Relaxed point defects in CuSeSr2O3Sc (P4/nmm)

Each is one defect in a periodic cell, named by the atoms that it adds and removes. Nearby atoms may have rearranged, and its site needn't be the most stable one. Unless it was free, the lattice is the bulk crystal's, which may come from another functional.

One O vacancy (Cu16O47Sc16Se16Sr32, charge +2), relaxed in r2SCAN:
127
Lattice="8.1406 8.1406 0 -8.1406 8.1406 0 0 0 15.7146" pbc="T T T"
Cu -0.983 1.013 0.001
Cu 3.056 5.152 -0.001
Cu -1.049 9.152 0.002
Cu 3.055 9.158 0.023
Cu 3.055 13.162 -0.001
Se -3.04 5.075 1.461
Se 1.006 5.104 1.459
Se 5.102 5.104 1.46
Se 0.986 9.162 1.497
Se 5.123 9.161 1.499
Se 1.004 13.218 1.459
Se -7.085 9.16 1.587
Se -3.089 9.158 1.587
Sr 3.053 3.223 2.759
Sr -5.088 6.953 2.759
Sr -1.032 3.071 2.911
Sr -1 7.107 2.909
Sr 3.054 7.145 2.939
Sr 7.106 7.107 2.91
Sr -1 11.21 2.911
Sr 3.053 11.172 2.939
O 1.205 2.987 4.441
O -1.018 5.089 4.415
O -6.937 7.188 4.439
O -3.243 7.189 4.441
O 3.053 9.159 4.419
O -3.241 11.128 4.44
O -1.017 13.229 4.414
O -3.024 3.056 4.529
O 3.053 5.15 4.534
O 0.991 7.12 4.526
O 5.117 7.12 4.53
O 0.99 11.197 4.53
O 3.053 13.167 4.531
O -1.017 1.018 4.729
O -1.017 9.157 4.715
Sc 0.91 1.018 4.827
Sc -3.065 5.102 4.802
Sc 1.031 5.076 4.801
Sc 5.076 5.075 4.802
Sc -2.943 9.159 4.824
Sc 1.031 13.241 4.802
Sc 1.054 9.158 4.856
Sc 5.052 9.158 4.861
Sr -1.092 3.195 6.528
Sr -0.942 6.987 6.53
Sr 3.051 7.205 6.535
Sr 3.052 11.11 6.535
Sr -0.943 11.329 6.53
Sr -1.089 15.123 6.528
Sr 3.058 3.063 6.564
Sr -5.086 7.114 6.564
O -6.715 9.16 6.725
O -3.447 9.158 6.725
O 0.829 5.045 6.78
O -2.865 5.135 6.78
O 1.263 9.156 6.822
O 4.83 9.159 6.826
O -2.861 13.184 6.781
O 0.826 13.27 6.78
O -0.993 2.833 8.886
O 3.053 3.283 8.933
O -5.086 6.891 8.933
O 3.051 6.864 8.911
O -1.042 7.337 8.888
O 7.146 7.341 8.886
O -1.041 10.975 8.889
O 3.047 11.451 8.911
Sr 0.957 1.019 9.17
Sr -3.148 5.105 9.225
Sr 1.113 5.072 9.224
Sr 4.99 5.074 9.225
Sr -2.992 9.156 9.172
Sr 0.935 9.161 9.228
Sr 5.17 9.155 9.228
Sr 1.112 13.24 9.225
Sc -1.012 3.042 10.868
Sc 3.052 3.062 10.909
Sc -5.088 7.112 10.909
Sc -1.024 7.131 10.87
Sc 3.052 7.107 10.886
Sc 7.129 7.131 10.868
Sc -1.024 11.183 10.87
Sc 3.052 11.207 10.886
O -1.017 5.086 11.125
O -5.088 9.157 11.124
O 3.052 9.157 11.095
O -1.018 13.228 11.125
O -3.048 3.052 11.196
O 1.017 3.056 11.218
O -3.053 7.116 11.221
O 1.011 7.121 11.199
O 5.093 7.121 11.2
O -3.053 11.197 11.217
O 1.012 11.192 11.203
O 1.017 15.258 11.216
O -1.016 1.016 11.281
O 3.052 5.086 11.331
O -1.021 9.156 11.28
O 3.052 13.228 11.33
Sr -3.041 5.082 12.771
Sr 1.005 5.089 12.772
Sr -7.123 9.157 12.753
Sr -3.055 9.156 12.754
Sr 1.014 9.156 12.755
Sr 5.089 9.156 12.754
Sr -3.042 13.23 12.771
Sr 1.005 13.224 12.771
Se 3.052 7.147 14.249
Se 3.051 11.169 14.249
Se -1.019 3.045 14.27
Se 3.051 3.055 14.303
Se -5.09 7.118 14.302
Se -1.02 7.119 14.273
Se 7.121 7.121 14.271
Se -1.02 11.187 14.269
Cu 0.992 2.981 15.709
Cu -1.014 5.074 15.705
Cu -7.15 7.205 15.707
Cu -3.033 7.197 15.708
Cu 1.036 7.154 15.708
Cu 5.064 7.152 15.708
Cu -5.083 9.156 15.705
Cu -3.031 11.12 15.709
Cu 1.034 11.175 15.705
Cu 5.066 11.17 15.707
Cu -1.014 13.218 15.703

One O vacancy (Cu16O47Sc16Se16Sr32, charge +1, atomic moments summing to 0.4 μB), loosely relaxed in r2SCAN:
127
Lattice="8.1406 8.1406 0 -8.1406 8.1406 0 0 0 15.7146" pbc="T T T"
Cu -0.976 1.013 0
Cu -1.01 5.074 0.002
Cu 3.056 5.138 0.004
Cu -5.082 9.156 0.009
Cu -1.057 9.153 0
Cu 3.056 9.157 0.017
Cu -1.01 13.216 0.003
Cu 3.056 13.176 0.004
Se -3.047 5.084 1.463
Se 1.018 5.095 1.465
Se 5.093 5.095 1.464
Se -7.107 9.159 1.539
Se -3.066 9.161 1.541
Se 0.994 9.161 1.477
Se 5.114 9.161 1.48
Se 1.018 13.227 1.464
Sr -1.021 3.059 2.93
Sr 3.053 3.143 2.85
Sr -5.086 7.034 2.851
Sr -1.012 7.118 2.928
Sr 3.053 7.138 2.943
Sr 7.119 7.118 2.929
Sr -1.012 11.2 2.929
Sr 3.054 11.18 2.943
O -1.018 5.088 4.415
O 3.053 9.159 4.423
O -1.017 13.229 4.415
O 1.111 3.028 4.476
O -3.03 3.051 4.517
O -7.028 7.149 4.475
O -3.146 7.149 4.476
O 0.996 7.125 4.515
O 5.11 7.125 4.516
O -3.146 11.169 4.475
O 0.996 11.192 4.517
O 3.053 5.132 4.563
O 3.053 13.185 4.563
O -1.002 1.017 4.658
O -1.033 9.158 4.652
Sc 0.978 1.018 4.825
Sc -3.054 5.091 4.817
Sc 1.019 5.086 4.816
Sc 5.087 5.086 4.816
Sc -3.012 9.159 4.823
Sc 1.035 9.158 4.844
Sc 5.07 9.158 4.846
Sc 1.02 13.231 4.816
Sr -1.053 3.17 6.517
Sr -0.982 7.008 6.517
Sr -5.086 7.148 6.541
Sr 3.052 7.212 6.52
Sr 3.052 11.104 6.52
Sr -5.087 11.168 6.54
Sr -0.983 11.308 6.517
Sr -1.052 15.146 6.515
O -2.845 5.107 6.795
O 0.81 5.071 6.795
O -6.79 9.157 6.762
O -3.38 9.16 6.761
O 1.247 9.156 6.815
O 4.852 9.159 6.817
O -2.845 13.211 6.795
O 0.809 13.245 6.795
O -0.997 2.832 8.893
O 3.053 3.273 8.923
O -5.088 6.902 8.923
O 3.05 6.873 8.903
O -1.04 7.342 8.894
O 7.144 7.344 8.891
O -1.04 10.972 8.893
O 3.05 11.442 8.903
Sr 0.943 1.019 9.188
Sr -3.15 5.099 9.217
Sr 1.113 5.077 9.217
Sr 4.99 5.079 9.217
Sr -2.979 9.156 9.187
Sr 0.921 9.159 9.217
Sr 5.183 9.156 9.217
Sr 1.114 13.235 9.217
Sc -1.013 3.041 10.872
Sc 3.052 3.062 10.901
Sc -5.089 7.111 10.901
Sc -1.024 7.132 10.874
Sc 3.052 7.109 10.877
Sc 7.128 7.132 10.871
Sc -1.024 11.182 10.873
Sc 3.051 11.205 10.877
O -1.019 5.087 11.115
O -5.089 9.157 11.125
O 3.052 9.157 11.091
O -1.019 13.227 11.114
O -3.05 3.051 11.193
O 1.017 3.054 11.216
O -3.055 7.119 11.218
O 1.013 7.123 11.195
O 5.091 7.122 11.195
O -3.054 11.195 11.215
O 1.013 11.191 11.197
O 1.017 15.259 11.215
O -1.017 1.016 11.29
O 3.052 5.087 11.319
O -1.021 9.157 11.29
O 3.051 13.227 11.318
Sr -3.045 5.083 12.767
Sr 1.008 5.09 12.766
Sr -7.122 9.156 12.76
Sr -3.056 9.157 12.761
Sr 1.016 9.156 12.755
Sr 5.086 9.156 12.754
Sr -3.045 13.23 12.766
Sr 1.008 13.224 12.766
Se 3.052 7.14 14.238
Se 3.05 11.175 14.238
Se -1.022 3.051 14.252
Se 3.051 3.052 14.286
Se -5.088 7.122 14.285
Se -1.015 7.114 14.256
Se -1.016 11.193 14.253
Se -1.024 15.255 14.256
Cu 0.995 3.006 15.711
Cu 1.033 7.142 15.707
Cu 5.068 7.141 15.708
Cu -7.144 7.178 15.708
Cu -3.035 7.175 15.712
Cu -3.034 11.145 15.711
Cu 1.03 11.186 15.704
Cu 5.071 11.18 15.706

One Se vacancy (Cu16O48Sc16Se15Sr32, charge +2), relaxed in r2SCAN:
127
Lattice="8.1406 8.1406 0 -8.1406 8.1406 0 0 0 15.7146" pbc="T T T"
Cu -1.025 5.201 0.013
Cu 3.064 5.193 0.009
Cu 1.019 7.09 0.006
Cu 4.99 7.107 -0.001
Cu -1.052 9.16 0.013
Cu 3.086 9.158 0.014
Cu 1.016 11.223 0.006
Cu -1.031 13.125 0.009
Cu 3.062 13.117 0.011
Se -3.053 5.087 1.471
Se 5.086 5.085 1.474
Se 1.017 9.158 1.459
Se 1.018 5.104 1.554
Se -3.035 9.157 1.558
Se 5.07 9.157 1.557
Se 1.018 13.211 1.552
Sr -1.067 3.101 2.96
Sr 3.101 3.1 2.962
Sr -5.036 7.073 2.961
Sr -1.012 7.131 2.984
Sr 3.046 7.131 2.986
Sr 7.074 7.076 2.962
Sr -1.011 11.182 2.986
Sr 3.047 11.184 2.985
O -0.993 1.018 4.36
O 1.017 3.029 4.365
O -7.122 7.145 4.359
O -5.112 9.157 4.357
O -3.049 3.056 4.511
O -5.085 5.09 4.514
O -1.021 5.085 4.51
O 3.056 5.084 4.514
O -3.056 7.119 4.518
O 1.017 7.112 4.541
O 5.092 7.119 4.516
O -1.03 9.157 4.547
O 3.065 9.158 4.546
O -3.057 11.197 4.514
O 1.018 11.205 4.545
O -1.021 13.231 4.511
Sc 1.017 5.06 4.819
Sc -7.122 9.157 4.823
Sc -3.082 9.158 4.819
Sc 5.117 9.158 4.818
Sc 1.017 13.257 4.822
Sc -3.053 5.087 4.855
Sc 5.088 5.088 4.857
Sc 1.017 9.158 4.861
Sr -1.029 3.062 6.538
Sr -5.086 7.118 6.536
Sr -1.022 7.113 6.497
Sr 3.058 7.114 6.495
Sr -5.079 11.2 6.536
Sr -1.028 11.201 6.494
Sr 3.065 11.201 6.495
Sr -1.021 15.256 6.534
O 1.013 4.979 6.794
O -3.048 5.079 6.824
O -7.117 9.152 6.786
O -3.173 9.161 6.793
O 1.018 9.153 6.829
O 5.202 9.163 6.794
O -3.051 13.227 6.827
O 1.017 13.345 6.796
O -0.993 3.032 8.928
O 3.033 3.042 8.927
O -5.098 7.131 8.928
O -1.053 7.097 8.891
O 3.087 7.093 8.889
O 7.137 7.139 8.926
O -1.044 11.221 8.889
O 3.078 11.224 8.89
Sr 1.016 1.017 9.211
Sr -3.054 5.089 9.223
Sr 1.02 5.061 9.197
Sr 5.086 5.088 9.226
Sr -3.077 9.156 9.196
Sr 1.017 9.158 9.223
Sr 5.117 9.158 9.199
Sr 1.021 13.254 9.199
Sc -1.013 3.049 10.905
Sc 3.049 3.05 10.903
Sc -5.091 7.125 10.904
Sc -1.024 7.117 10.863
Sc 3.06 7.117 10.862
Sc 7.127 7.126 10.903
Sc -1.023 11.198 10.863
Sc 3.059 11.198 10.863
O -1.016 1.017 11.248
O -3.05 3.055 11.231
O -5.085 5.089 11.237
O -1.018 5.086 11.232
O 3.053 5.086 11.236
O -7.123 7.123 11.248
O -3.054 7.121 11.237
O 1.018 7.126 11.176
O 5.091 7.122 11.235
O -5.087 9.158 11.243
O -1.015 9.158 11.181
O 3.049 9.158 11.179
O -3.054 11.193 11.232
O 1.018 11.189 11.18
O -1.018 13.23 11.233
O 1.019 3.053 11.252
Sr 1.017 5.121 12.715
Sr -3.021 9.158 12.715
Sr 1.017 9.158 12.737
Sr 5.056 9.159 12.713
Sr 1.019 13.195 12.714
Sr 1.019 1.018 12.789
Sr -3.051 5.088 12.764
Sr 5.088 5.087 12.761
Se -0.996 7.144 14.225
Se 3.034 7.142 14.225
Se -0.998 11.175 14.224
Se 3.032 11.172 14.225
Se -1.008 3.043 14.338
Se -5.098 7.133 14.337
Se 7.134 7.134 14.336
Se -5.098 11.181 14.337
Cu 1.018 3.529 15.509
Cu -4.609 9.158 15.514
Cu 6.645 9.158 15.513
Cu 1.018 14.786 15.51
Cu -2.954 7.107 15.713
Cu -2.955 11.208 15.713
Cu 4.988 11.206 15.713

One Se vacancy (Cu16O48Sc16Se15Sr32, charge -2), loosely relaxed in r2SCAN:
127
Lattice="8.1406 8.1406 0 -8.1406 8.1406 0 0 0 15.7146" pbc="T T T"
Cu 1.017 7.041 0.004
Cu -0.967 9.161 0
Cu 1.018 11.273 0.003
Cu -5.086 9.158 0.237
Cu 7.111 9.153 0.266
Cu 1.009 2.154 0.779
Cu -7.122 7.998 0.755
Se 1.018 4.892 1.385
Se 1.018 13.423 1.383
Se -3.053 5.085 1.467
Se 5.089 5.089 1.463
Se -2.9 9.156 1.493
Se 1.017 9.161 1.47
Se 4.929 9.16 1.502
Sr -1.066 3.019 2.911
Sr -0.998 7.095 2.914
Sr 3.029 7.094 2.913
Sr -5.046 7.16 2.902
Sr 7.077 7.159 2.908
Sr -5.045 11.156 2.905
Sr -0.998 11.221 2.914
Sr 3.028 11.224 2.916
O -7.125 7.148 4.443
O 1.016 3.028 4.452
O -5.089 5.101 4.501
O -1.02 5.079 4.509
O 3.052 5.078 4.498
O -3.028 7.123 4.513
O 1.015 7.107 4.476
O 5.06 7.124 4.515
O -5.089 9.157 4.473
O -1.014 9.158 4.528
O 3.044 9.159 4.529
O 7.12 9.159 4.484
O -3.027 11.193 4.506
O 1.015 11.21 4.483
O 5.058 11.194 4.511
O -1.02 13.239 4.507
Sc 1.016 1.017 4.828
Sc -3.056 5.089 4.817
Sc 1.017 5.054 4.787
Sc 5.085 5.087 4.813
Sc -3.045 9.159 4.81
Sc 1.016 9.158 4.79
Sc 5.074 9.159 4.813
Sc 1.017 13.264 4.788
Sr -1.031 3.046 6.501
Sr -5.086 7.132 6.506
Sr -0.998 7.117 6.472
Sr 3.034 7.114 6.474
Sr 7.116 7.131 6.502
Sr -5.079 11.187 6.503
Sr -1.004 11.199 6.472
Sr 3.036 11.201 6.473
O -3.059 5.082 6.806
O 1.024 5.068 6.776
O 5.081 5.082 6.803
O -7.12 9.15 6.8
O -3.109 9.166 6.796
O 1.013 9.151 6.769
O 5.139 9.165 6.799
O 1.021 13.263 6.776
O -0.951 3.045 8.907
O 2.991 3.037 8.909
O -5.13 7.135 8.909
O -0.967 7.144 8.862
O 3.019 7.156 8.865
O -0.951 11.177 8.863
O 2.994 11.157 8.864
O -0.977 15.266 8.909
Sr 1.02 5.047 9.201
Sr -3.053 5.089 9.228
Sr 5.088 5.089 9.226
Sr -7.118 9.157 9.246
Sr -3.076 9.158 9.217
Sr 1.02 9.158 9.16
Sr 5.103 9.156 9.219
Sr 1.018 13.269 9.2
Sc -0.998 7.128 10.846
Sc 3.039 7.129 10.849
Sc -0.999 11.189 10.847
Sc 3.038 11.186 10.848
Sc -1.008 3.047 10.913
Sc 3.047 3.048 10.915
Sc -5.094 7.126 10.915
Sc -1.008 15.268 10.915
O -1.008 5.096 11.148
O 3.049 5.097 11.147
O -3.036 7.121 11.099
O 5.077 7.121 11.11
O -3.037 11.194 11.096
O 5.077 11.194 11.099
O 3.049 13.217 11.144
O -7.121 7.127 11.247
O 1.02 7.127 11.209
O -5.073 9.157 11.2
O -1.011 9.158 11.19
O 3.05 9.157 11.201
O 7.115 9.158 11.199
O 1.02 11.189 11.212
O -1.008 13.219 11.152
O 1.019 3.046 11.253
Sr -3.049 5.086 12.741
Sr -3.047 13.23 12.743
Sr 1.017 5.08 12.793
Sr -3.041 9.156 12.767
Sr 1.018 9.159 12.767
Sr 5.084 9.158 12.77
Sr 1.018 13.234 12.793
Sr -7.121 9.157 12.916
Se -1.078 3.079 14.165
Se -5.018 7.092 14.153
Se -1.006 7.127 14.243
Se 3.046 7.122 14.243
Se 7.065 7.099 14.163
Se -5.02 11.22 14.154
Se -1.009 11.192 14.243
Se 3.044 11.19 14.243
Cu -2.994 3.019 15.704
Cu -5.078 5.111 15.69
Cu -1.023 5.068 15.694
Cu 3.061 5.063 15.692
Cu -3.111 7.152 15.704
Cu 5.147 7.161 15.703
Cu 3.003 9.156 15.712
Cu -3.112 11.158 15.703
Cu -1.023 13.249 15.692

One Se vacancy (Cu16O48Sc16Se15Sr32, charge -1, atomic moments summing to 0.5 μB), loosely relaxed in r2SCAN:
127
Lattice="8.1406 8.1406 0 -8.1406 8.1406 0 0 0 15.7146" pbc="T T T"
Cu -5.058 5.079 0.001
Cu -1.039 5.096 -0.001
Cu 3.078 5.095 0.002
Cu 1.019 7.039 0.002
Cu 1.016 11.271 0.001
Cu -1.043 13.216 0
Cu -5.059 9.154 0.118
Cu 7.086 9.156 0.113
Cu 1.014 2.2 0.532
Cu -7.127 7.951 0.525
Se 1.018 4.922 1.386
Se 1.018 9.158 1.447
Se 1.019 13.395 1.385
Se -3.049 5.089 1.48
Se 5.091 5.09 1.481
Se -2.974 9.159 1.489
Se 5.004 9.155 1.49
Sr -1.042 3.034 2.907
Sr -5.066 7.144 2.907
Sr -1.002 7.1 2.924
Sr 3.036 7.102 2.924
Sr 7.099 7.141 2.908
Sr -5.065 11.173 2.907
Sr -1.001 11.217 2.924
Sr 3.035 11.215 2.923
O -1.01 1.018 4.442
O 1.016 3.03 4.449
O -7.125 7.147 4.43
O -5.097 9.158 4.45
O -5.089 5.097 4.488
O -1.018 5.079 4.502
O 3.052 5.079 4.487
O -3.04 7.125 4.511
O 1.017 7.113 4.474
O 5.074 7.125 4.512
O -1.017 9.159 4.508
O 3.05 9.16 4.522
O -3.04 11.193 4.494
O 1.017 11.204 4.493
O 5.073 11.193 4.494
O -1.018 13.238 4.503
Sc 1.016 1.017 4.839
Sc -3.055 5.088 4.806
Sc 1.019 5.064 4.789
Sc 5.086 5.087 4.806
Sc -3.052 9.16 4.809
Sc 1.016 9.157 4.806
Sc 5.087 9.16 4.81
Sc 1.018 13.256 4.788
Sr -1.042 3.046 6.503
Sr -5.08 7.117 6.504
Sr -0.998 7.121 6.479
Sr 3.033 7.106 6.479
Sr 7.112 7.131 6.504
Sr -5.065 11.202 6.504
Sr -1.013 11.194 6.481
Sr 3.048 11.21 6.481
O -3.061 5.067 6.797
O 1.026 5.092 6.777
O -7.128 9.135 6.806
O 1.007 9.136 6.787
O -3.109 9.181 6.798
O 5.156 9.18 6.798
O -3.062 13.208 6.797
O 1.026 13.269 6.776
O 2.996 3.048 8.91
O -0.957 3.076 8.91
O -5.102 7.124 8.91
O -1.008 7.119 8.884
O 3.05 7.15 8.885
O -0.964 11.196 8.883
O 3.005 11.167 8.884
O -1.003 15.237 8.91
Sr 1.022 1.026 9.234
Sr -3.051 5.095 9.22
Sr 1.016 5.054 9.202
Sr 5.091 5.096 9.22
Sr 5.09 9.15 9.221
Sr -3.061 9.15 9.221
Sr 1.018 9.165 9.191
Sr 1.017 13.246 9.2
Sc -1.011 3.052 10.905
Sc 3.048 3.052 10.905
Sc -5.091 7.122 10.905
Sc -1.007 7.124 10.87
Sc 3.044 7.125 10.872
Sc -1.004 11.191 10.87
Sc 3.042 11.19 10.87
Sc -1.012 15.263 10.905
O -3.045 11.195 11.138
O 5.082 11.195 11.14
O -1.017 1.017 11.194
O -1.013 5.092 11.197
O 3.05 5.092 11.188
O -7.122 7.126 11.234
O -3.045 7.12 11.158
O 1.019 7.122 11.209
O 5.083 7.121 11.162
O -5.086 9.157 11.202
O -1.015 9.158 11.197
O 3.052 9.158 11.208
O 1.019 11.195 11.226
O -1.012 13.223 11.198
O 3.05 13.223 11.19
O 1.018 3.048 11.252
Sr -3.052 5.087 12.763
Sr 1.018 5.072 12.8
Sr -3.057 9.158 12.768
Sr 1.019 9.158 12.767
Sr 5.094 9.157 12.768
Sr -3.05 13.229 12.762
Sr 1.018 13.243 12.799
Sr 1.019 1.018 12.856
Se -1.046 3.059 14.229
Se -5.06 7.115 14.231
Se -1.005 7.129 14.238
Se 3.046 7.127 14.237
Se 7.1 7.114 14.233
Se -5.059 11.205 14.229
Se -1.01 11.187 14.236
Se 3.043 11.188 14.238
Cu -3.039 3.049 15.693
Cu -3.065 7.125 15.693
Cu 5.101 7.125 15.692
Cu -1.014 9.163 15.709
Cu 3.049 9.157 15.706
Cu -3.068 11.19 15.694

One Sr vacancy (Cu16O48Sc16Se16Sr31, charge -2), relaxed in r2SCAN:
127
Lattice="8.1406 8.1406 0 -8.1406 8.1406 0 0 0 15.7146" pbc="T T T"
Cu -1.002 1.015 0.008
Cu -5.093 5.104 0.002
Cu -1.016 5.068 0
Cu 3.049 5.073 0
Cu -7.126 7.146 -0.001
Cu -5.109 9.158 0.007
Cu -1.011 9.158 0.012
Cu 3.045 9.157 0.01
Cu -1.018 13.241 -0.001
Se 1.015 1.021 1.485
Se -3.054 5.089 1.468
Se 1.017 5.102 1.471
Se 5.088 5.091 1.469
Se -3.043 9.163 1.471
Se 1.018 9.16 1.493
Se 5.076 9.158 1.471
Se 1.012 13.218 1.473
Sr -1.034 3.066 2.935
Sr 3.063 3.068 2.931
Sr -5.076 7.112 2.933
Sr 7.107 7.111 2.938
Sr -1.012 7.13 2.956
Sr 3.045 7.131 2.957
Sr -1.012 11.192 2.956
Sr 3.047 11.189 2.957
O 1.015 3.064 4.419
O -5.078 9.159 4.426
O 7.11 9.159 4.416
O 1.016 15.254 4.415
O -1.016 5.1 4.48
O 3.046 5.1 4.468
O -3.041 7.129 4.478
O 1.016 7.124 4.544
O 5.073 7.127 4.481
O -1.019 9.162 4.524
O 3.052 9.16 4.544
O -3.044 11.193 4.471
O 1.017 11.198 4.536
O 5.075 11.191 4.483
O -1.017 13.219 4.496
O 3.049 13.219 4.47
Sc 1.016 1.02 4.717
Sc -3.054 5.09 4.821
Sc 1.015 5.072 4.817
Sc 5.083 5.089 4.822
Sc -3.069 9.161 4.811
Sc 5.104 9.159 4.821
Sc 1.018 13.249 4.819
Sc 1.015 9.162 4.874
Sr -1.055 7.103 6.511
Sr 3.084 7.087 6.51
Sr -1.056 11.214 6.51
Sr 3.078 11.237 6.51
Sr -0.939 2.973 6.57
Sr 2.986 2.99 6.567
Sr -5.174 7.205 6.569
Sr 7.22 7.223 6.573
O 1 1.006 6.655
O 1.027 4.999 6.802
O -3.061 5.094 6.777
O 5.042 5.075 6.777
O 5.174 9.147 6.805
O -3.098 9.162 6.797
O 0.993 9.175 6.839
O 1.046 13.305 6.803
O -1.253 3.251 8.885
O -4.847 6.942 8.885
O -0.992 7.129 8.918
O 3.013 7.14 8.914
O -0.991 11.2 8.917
O 3.044 11.16 8.916
O -4.855 11.386 8.886
O -1.212 15.013 8.882
Sr -3.055 5.089 9.193
Sr 1.017 5.098 9.221
Sr -3.079 9.161 9.218
Sr 1.017 9.154 9.235
Sr 5.091 9.186 9.222
Sr -3.051 13.219 9.193
Sr 0.993 13.239 9.221
Sc -1 3.031 10.814
Sc 3.031 3.03 10.815
Sc -5.11 7.147 10.814
Sc 7.143 7.142 10.811
Sc -1.03 7.113 10.908
Sc 3.06 7.115 10.903
Sc -1.03 11.205 10.908
Sc 3.061 11.205 10.905
O 1.015 3.131 11.222
O -5.089 5.092 11.238
O -1.019 5.085 11.247
O 3.05 5.087 11.241
O 1.016 7.125 11.242
O 5.088 7.123 11.237
O -5.011 9.159 11.236
O -1.015 9.159 11.225
O 3.048 9.159 11.233
O 7.041 9.156 11.222
O 1.017 11.193 11.233
O 1.016 15.185 11.225
O -3.055 7.125 11.255
O -3.055 11.192 11.256
O 5.086 11.191 11.258
O -1.017 13.231 11.261
Sr 1.014 1.017 12.574
Sr -3.055 5.088 12.749
Sr 5.085 5.089 12.748
Sr 1.016 5.074 12.766
Sr -3.065 9.157 12.77
Sr 1.016 9.159 12.768
Sr 5.099 9.156 12.766
Sr 1.018 13.242 12.767
Se -1.01 3.042 14.26
Se 3.041 3.044 14.258
Se -5.1 7.131 14.262
Se -1.017 7.124 14.262
Se 3.051 7.126 14.259
Se 7.131 7.132 14.258
Se -1.017 11.189 14.259
Se 3.05 11.194 14.261
Cu 1.014 3.036 15.709
Cu -3.041 3.053 15.7
Cu -3.07 7.127 15.703
Cu 1.019 7.131 15.707
Cu 5.098 7.125 15.7
Cu -3.066 11.196 15.7
Cu 1.013 11.193 15.707

One Cu vacancy (Cu15O48Sc16Se16Sr32, charge -1), relaxed in r2SCAN:
127
Lattice="8.1406 8.1406 0 -8.1406 8.1406 0 0 0 15.7146" pbc="T T T"
Cu -1.004 1.017 0.017
Cu -1.007 5.082 0.009
Cu -1.053 9.16 0.009
Cu 3.046 9.16 0.007
Cu -3.077 11.153 0
Cu -1.007 13.231 0.01
Se 1.001 1.017 1.465
Se -3.047 5.08 1.47
Se 1.02 5.096 1.471
Se 5.095 5.094 1.47
Se -3.043 9.155 1.473
Se 1.022 9.158 1.468
Se 5.078 9.155 1.469
Se 1.015 13.221 1.471
Sr -1.011 3.04 2.928
Sr -5.088 7.148 2.892
Sr -1.022 7.133 2.931
Sr 3.053 7.122 2.935
Sr 7.13 7.134 2.929
Sr -5.09 11.17 2.891
Sr -1.023 11.182 2.93
Sr 3.052 11.195 2.935
O 1.016 3.053 4.495
O -5.088 5.092 4.484
O -1.018 5.087 4.505
O 3.053 5.085 4.483
O -7.123 7.124 4.492
O -3.054 7.122 4.497
O 1.02 7.124 4.501
O 5.086 7.125 4.503
O -5.089 9.158 4.485
O -1.011 9.158 4.535
O 3.054 9.158 4.497
O 7.117 9.158 4.533
O -3.054 11.194 4.491
O 1.019 11.193 4.504
O 5.086 11.192 4.5
O -1.018 13.229 4.505
Sc 1.018 1.018 4.804
Sc -3.055 5.089 4.811
Sc 1.02 5.086 4.811
Sc 5.085 5.086 4.81
Sc -3.054 9.159 4.803
Sc 1.023 9.158 4.825
Sc 5.084 9.159 4.826
Sc 1.02 13.231 4.811
Sr -1.017 3.052 6.495
Sr -5.093 7.133 6.494
Sr -1.018 7.123 6.494
Sr 3.048 7.119 6.496
Sr -5.085 11.184 6.492
Sr -1.028 11.192 6.494
Sr 3.056 11.198 6.496
Sr -1.009 15.265 6.495
O -3.059 5.094 6.801
O 1.023 5.082 6.801
O 5.082 5.085 6.8
O -7.105 9.16 6.797
O -3.074 9.158 6.798
O 1.032 9.158 6.809
O 5.073 9.158 6.81
O 1.022 13.233 6.801
O -1.009 3.046 8.911
O -5.084 7.144 8.915
O -1.024 7.13 8.91
O 3.057 7.137 8.901
O 7.125 7.13 8.911
O -5.09 11.173 8.915
O -1.018 11.186 8.91
O 3.052 11.179 8.901
Sr -3.052 5.09 9.218
Sr 1.018 5.084 9.217
Sr -7.115 9.155 9.221
Sr -3.06 9.161 9.219
Sr 1.013 9.155 9.215
Sr 5.094 9.162 9.215
Sr -3.051 13.22 9.217
Sr 1.018 13.238 9.217
Sc -1.014 3.05 10.901
Sc 3.053 3.052 10.909
Sc -5.088 7.124 10.909
Sc -1.019 7.126 10.9
Sc 3.053 7.128 10.885
Sc 7.127 7.127 10.901
Sc -1.019 11.191 10.9
Sc 3.054 11.189 10.884
O -1.013 1.018 11.231
O 1.018 3.054 11.22
O -1.016 5.088 11.205
O 3.053 5.095 11.177
O -7.122 7.122 11.221
O -3.052 7.123 11.217
O 1.019 7.125 11.21
O 5.087 7.126 11.208
O -5.087 9.159 11.231
O -1.022 9.158 11.231
O 3.054 9.158 11.217
O -3.052 11.194 11.219
O 1.02 11.191 11.207
O 5.088 11.191 11.21
O -1.016 13.229 11.205
O 3.054 13.222 11.176
Sr -3.061 5.093 12.782
Sr 1.029 5.082 12.784
Sr 5.079 5.085 12.783
Sr -7.1 9.16 12.822
Sr -3.077 9.158 12.821
Sr 1.014 9.16 12.778
Sr 5.093 9.158 12.779
Sr 1.029 13.231 12.782
Se -1.022 3.054 14.244
Se -5.09 7.11 14.245
Se -1.013 7.118 14.246
Se 3.056 7.133 14.241
Se 7.119 7.118 14.243
Se -1.012 11.203 14.243
Se 3.052 11.188 14.245
Se 3.056 3.069 14.253
Cu 1.048 3.026 15.71
Cu -3.05 3.051 15.705
Cu -5.081 5.122 15.713
Cu 3.057 5.071 15.711
Cu 1.022 7.122 15.703
Cu 5.089 7.121 15.704
Cu -7.093 7.15 15.71
Cu -3.085 7.155 15.711
Cu 1.015 11.194 15.704
